Relaxed crystal structures

TlAsSe2 (P21/c), relaxed in r2SCAN:
{"group": "P2_1/c", "cell": {"a": 6.363, "b": 24.209, "c": 12.725, "beta": 108.54}, "sites": [["Tl", "4e", 0.059, 0.1782, 0.2753], ["Tl", "4e", 0.1324, 0.5657, 0.6069], ["Tl", "4e", 0.1562, 0.0809, 0.6222], ["Tl", "4e", 0.3227, 0.1693, 0.9991], ["As", "4e", 0.2152, 0.7139, 0.0062], ["As", "4e", 0.3513, 0.688, 0.7501], ["As", "4e", 0.4074, 0.5503, 0.3502], ["As", "4e", 0.4261, 0.0538, 0.3965], ["Se", "4e", -0.0179, 0.6905, 0.7539], ["Se", "4e", 0.1543, 0.6909, 0.4774], ["Se", "4e", 0.2215, 0.0595, 0.1631], ["Se", "4e", 0.2293, 0.5603, 0.1463], ["Se", "4e", 0.3498, 0.0454, 0.8677], ["Se", "4e", 0.3488, 0.5433, 0.8913], ["Se", "4e", 0.4514, 0.196, 0.5482], ["Se", "4e", 0.4275, 0.7167, 0.2112]]}

K3BiAs6Se12 (P-3), relaxed in r2SCAN:
{"group": "P-3", "cell": {"a": 9.848, "c": 7.884}, "sites": [["K", "1a", 0, 0, 0], ["K", "2d", "1/3", "2/3", 0.1639], ["Bi", "1b", 0, 0, 0.5], ["As", "6g", 0.158, 0.454, 0.6314], ["Se", "6g", 0.0569, 0.7856, 0.2828], ["Se", "6g", 0.0953, 0.6253, 0.7986]]}

InAs2Se6 (C2/c), relaxed in r2SCAN:
{"group": "C2/c", "cell": {"a": 13.71, "b": 12.657, "c": 8.244, "beta": 123.82}, "sites": [["In", "4e", 0, 0.1514, 0.25], ["As", "8f", 0.1931, 0.399, 0.4799], ["Se", "8f", 0.0598, 0.4537, 0.9714], ["Se", "8f", 0.1324, 0.252, 0.581], ["Se", "8f", 0.1473, 0.0433, 0.2109]]}
